Relaxed structures: Fm-3m YB12(100) on Fd-3m HfMo2(100)

1 cell of YB12(100) on 1 of HfMo2(100), with [01-1] along [011]; the film is strained by +0.6% and +0.6% in the plane and −0.2% along its normal. The learned potential PET-MAD placed the film on the substrate, for up to three pairs of terminations. DFT then relaxed up to 6 Å on each side of the interface, with the rest of the substrate held and the rest of the film rigid, and the same atoms of each slab alone.

The interface (36 B, 7 Hf, 14 Mo and 3 Y atoms), relaxed in r2SCAN+rVV10:
60
Lattice="5.3282 0 0 0 5.3282 0 0 0 38.4" pbc="T T F"
Mo 2.658 1.357 7.694
Hf 0.003 0.067 8.463
Mo 3.989 2.65 9.203
Mo 1.343 2.651 9.207
Hf 2.667 0.009 10.176
Mo 0.002 1.338 11.136
Mo 0.002 3.992 11.065
Hf 2.663 2.676 12.045
Mo 1.332 0 12.971
Mo 3.996 0 12.971
Hf 0 2.664 13.913
Mo 2.664 1.34 14.849
Mo 2.664 3.986 14.831
Hf 5.327 5.315 15.798
Mo 1.29 2.652 16.749
Mo 4.036 2.652 16.749
Hf 2.663 5.313 17.492
Mo 5.327 1.173 18.81
Mo 5.327 4.132 18.807
Hf 2.663 2.655 19.351
Mo 2.664 5.319 20.247
B 0.932 1.726 20.842
B 4.395 1.726 20.843
B 0.931 3.582 20.843
B 4.395 3.582 20.843
B 1.754 0.893 22.152
B 3.573 0.893 22.153
B 1.753 4.417 22.152
B 3.573 4.417 22.154
Y 5.327 2.656 23.317
B 2.661 1.796 23.404
B 2.661 3.514 23.404
B 0.862 5.321 23.415
B 4.467 5.321 23.415
B 1.768 0.889 24.682
B 3.559 0.888 24.679
B 1.768 4.421 24.68
B 3.561 4.42 24.677
B 0.902 1.756 25.877
B 4.43 1.755 25.87
B 0.899 3.555 25.873
B 4.431 3.551 25.867
B 5.322 0.846 27.118
B 1.811 2.657 27.119
B 3.525 2.658 27.12
B 5.322 4.461 27.119
Y 2.665 5.318 27.148
B 0.899 1.756 28.355
B 4.431 1.757 28.364
B 0.898 3.553 28.358
B 4.431 3.553 28.368
B 1.742 0.911 29.612
B 3.588 0.916 29.624
B 1.74 4.397 29.615
B 3.587 4.393 29.626
B 2.651 1.832 30.738
Y 5.325 2.654 30.727
B 2.652 3.475 30.736
B 0.829 5.322 30.744
B 4.514 5.319 30.733

The strained slab of Fm-3m YB12(100) alone (36 B and 3 Y atoms), relaxed in r2SCAN+rVV10:
39
Lattice="5.3282 0 0 0 5.3282 0 0 0 23.04" pbc="T T F"
B 0.99 1.658 6.711
B 4.729 2.056 6.683
B 0.594 3.248 6.686
B 4.332 3.645 6.71
B 1.986 0.663 7.539
B 3.338 4.64 7.539
B 3.698 1.023 7.712
B 1.627 4.28 7.714
B 2.663 1.78 8.953
B 2.66 3.523 8.954
B 0.871 5.316 8.954
B 4.456 5.319 8.953
Y 0 2.651 9.18
B 1.744 0.908 10.216
B 3.583 4.396 10.211
B 3.537 0.862 10.264
B 1.788 4.442 10.266
B 0.901 1.753 11.476
B 4.428 1.752 11.47
B 4.43 3.548 11.467
B 0.898 3.552 11.473
B 5.321 0.843 12.717
B 1.81 2.654 12.718
B 3.524 2.655 12.719
B 5.321 4.458 12.718
Y 2.664 5.315 12.747
B 0.898 1.753 13.954
B 4.43 1.754 13.964
B 0.896 3.55 13.958
B 4.43 3.55 13.967
B 1.741 0.908 15.211
B 3.587 0.913 15.224
B 1.739 4.394 15.215
B 3.586 4.391 15.225
B 2.65 1.829 16.337
Y 5.324 2.651 16.326
B 2.651 3.472 16.336
B 0.828 5.32 16.343
B 4.513 5.316 16.332

The interface (36 B, 7 Hf, 14 Mo and 3 Y atoms), relaxed in r2SCAN+rVV10:
60
Lattice="5.3282 0 0 0 5.3282 0 0 0 35.84" pbc="T T F"
Mo 2.673 1.129 6.82
Mo 2.672 4.164 6.8
Hf 0.011 0.002 7.674
Mo 1.333 2.67 8.53
Mo 4.009 2.666 8.533
Hf 2.67 5.327 9.517
Mo 0.003 1.328 10.408
Mo 0.003 3.996 10.414
Hf 2.665 2.665 11.358
Mo 1.332 0 12.294
Mo 3.996 0 12.294
Hf 0 2.664 13.236
Mo 2.668 1.321 14.158
Mo 2.661 4 14.164
Hf 0.001 0 15.147
Mo 1.323 2.669 16.013
Mo 4.011 2.662 16.005
Hf 2.659 5.304 17.047
Mo 0.126 1.342 17.976
Mo 5.198 4.017 18.046
Hf 2.678 2.618 18.557
B 3.783 0.767 19.262
B 1.594 4.445 19.322
B 2.038 0.668 19.446
B 3.306 4.561 19.462
B 4.618 1.819 20.361
B 0.73 3.403 20.378
B 1.035 1.641 20.495
B 4.319 3.583 20.497
B 0.016 0.804 21.743
B 1.814 2.622 21.757
B 3.53 2.6 21.753
B 5.322 4.416 21.752
Y 2.669 5.274 21.849
B 0.896 1.714 23.018
B 4.426 1.7 22.998
B 0.914 3.518 23.001
B 4.445 3.502 23.025
B 1.774 0.841 24.221
B 3.57 0.845 24.228
B 1.772 4.373 24.224
B 3.573 4.374 24.231
B 2.664 1.751 25.473
Y 0.008 2.608 25.502
B 2.665 3.464 25.472
B 0.867 5.276 25.474
B 4.482 5.275 25.473
B 1.774 0.843 26.722
B 3.569 0.843 26.713
B 1.774 4.375 26.718
B 3.57 4.374 26.709
B 0.929 1.683 27.98
B 4.411 1.687 27.97
B 0.931 3.534 27.979
B 4.413 3.529 27.966
B 5.324 0.765 29.09
B 1.857 2.609 29.087
B 3.5 2.612 29.098
B 5.322 4.45 29.092
Y 2.668 5.272 29.081

The interface (36 B, 7 Hf, 14 Mo and 3 Y atoms), relaxed in r2SCAN+rVV10:
60
Lattice="5.3282 0 0 0 5.3282 0 0 0 35.84" pbc="T T F"
Hf 0.024 2.668 6.572
Mo 2.662 1.257 7.316
Mo 2.671 4.07 7.317
Hf 0.009 0.003 8.241
Mo 1.336 2.664 9.16
Mo 4.005 2.664 9.155
Hf 2.667 0.001 10.077
Mo 0.001 1.327 11.016
Mo 0.001 3.995 11.015
Hf 2.664 2.664 11.949
Mo 1.332 0 12.891
Mo 3.996 0 12.891
Hf 5.327 2.673 13.83
Mo 2.662 4.014 14.748
Mo 2.662 1.362 14.767
Hf 5.324 0.016 15.695
Mo 1.312 2.687 16.675
Mo 4.008 2.687 16.674
Hf 2.658 0.062 17.429
Mo 5.319 4.056 18.493
Mo 5.32 1.276 18.721
B 3.525 2.956 19.247
B 1.785 2.957 19.251
B 1.775 4.934 19.554
B 3.535 4.934 19.554
B 0.894 2.193 20.631
B 4.415 2.192 20.629
B 0.902 0.39 20.783
B 4.407 0.39 20.782
B 5.316 3.088 21.931
Y 2.654 3.974 21.918
B 1.792 1.396 21.968
B 3.519 1.397 21.969
B 5.316 4.807 21.994
B 0.899 0.422 23.203
B 4.41 0.424 23.207
B 0.878 2.221 23.25
B 4.431 2.222 23.253
B 1.756 3.103 24.423
B 3.556 3.104 24.43
B 1.758 4.899 24.42
B 3.553 4.903 24.427
B 2.648 0.481 25.672
Y 5.32 1.338 25.701
B 2.649 2.194 25.671
B 0.851 4.006 25.673
B 4.466 4.005 25.672
B 1.757 3.105 26.917
B 3.554 3.104 26.908
B 1.757 4.901 26.921
B 3.552 4.901 26.912
B 0.913 0.413 28.179
B 4.394 0.417 28.168
B 0.914 2.264 28.178
B 4.397 2.259 28.165
B 1.841 1.339 29.286
B 3.484 1.342 29.297
B 5.306 3.18 29.291
Y 2.652 4.002 29.28
B 5.307 4.823 29.289
